Relaxed point defects in Pt2In3 (P-3m1)

Each is one defect in a periodic cell, named by the atoms that it adds and removes. Nearby atoms may have rearranged, and its site needn't be the most stable one. Unless it was free, the lattice is the bulk crystal's, which may come from another functional.

One Pt vacancy (In48Pt31), relaxed in r2SCAN:
79
Lattice="-9.135 0 0 4.5675 -7.9111 0 -13.7025 7.9111 22.3488" pbc="T T T"
Pt -2.284 -3.956 0
Pt 2.284 -3.956 0
Pt -4.567 0 0
In -4.567 -5.349 0.99
In -6.916 -1.281 0.99
In -2.219 -1.281 0.99
In 0 -5.274 1.06
Pt -4.567 -2.637 1.784
Pt -2.28 -6.59 1.862
Pt 2.28 -6.59 1.862
Pt 0 -2.642 1.862
In -9.135 0 2.801
In -6.85 -3.955 2.873
In -2.285 -3.955 2.873
In -4.567 -0.002 2.873
In -9.135 -2.633 4.593
In -4.567 -2.637 4.557
In -11.415 1.317 4.593
In -6.855 1.317 4.593
Pt -9.135 0 5.546
Pt -6.839 -3.949 5.576
Pt -2.296 -3.949 5.576
Pt -4.567 -0.014 5.576
In -4.567 -5.276 6.547
In 0 -5.274 6.543
In -6.853 -1.317 6.547
In -2.282 -1.317 6.547
Pt -9.135 -2.637 7.44
Pt -4.567 -2.637 7.438
Pt -11.419 1.319 7.44
Pt -6.851 1.319 7.44
In -6.846 -3.953 8.465
In -2.289 -3.953 8.465
In -9.135 0 8.465
In -4.567 -0.006 8.465
In -9.135 -2.636 10.219
In -4.567 -2.637 10.22
In -11.418 1.318 10.219
In -6.852 1.318 10.219
Pt -9.135 0 11.174
Pt -4.567 0 11.174
Pt -11.419 3.956 11.174
Pt -6.851 3.956 11.174
In -11.418 -1.318 12.13
In -6.852 -1.318 12.13
In -13.702 2.637 12.129
In -9.135 2.636 12.13
In -13.702 0.006 13.884
In -9.135 0 13.884
In -15.981 3.953 13.884
In -11.424 3.953 13.884
Pt -11.419 -1.319 14.909
Pt -6.851 -1.319 14.909
Pt -13.702 2.637 14.911
Pt -9.135 2.637 14.909
In -15.988 1.317 15.802
In -11.417 1.317 15.802
In -18.27 5.274 15.806
In -13.702 5.276 15.802
Pt -13.702 0.014 16.773
Pt -9.135 0 16.803
Pt -15.974 3.949 16.773
Pt -11.431 3.949 16.773
In -11.415 -1.317 17.756
In -6.855 -1.317 17.756
In -13.702 2.637 17.792
In -9.135 2.633 17.756
In -13.702 0.002 19.476
In -9.135 0 19.548
In -15.985 3.955 19.476
In -11.42 3.955 19.476
Pt -18.27 2.642 20.487
Pt -20.55 6.59 20.487
Pt -15.99 6.59 20.487
Pt -13.702 2.637 20.565
In -18.27 5.274 21.289
In -16.051 1.281 21.359
In -11.354 1.281 21.359
In -13.702 5.349 21.359
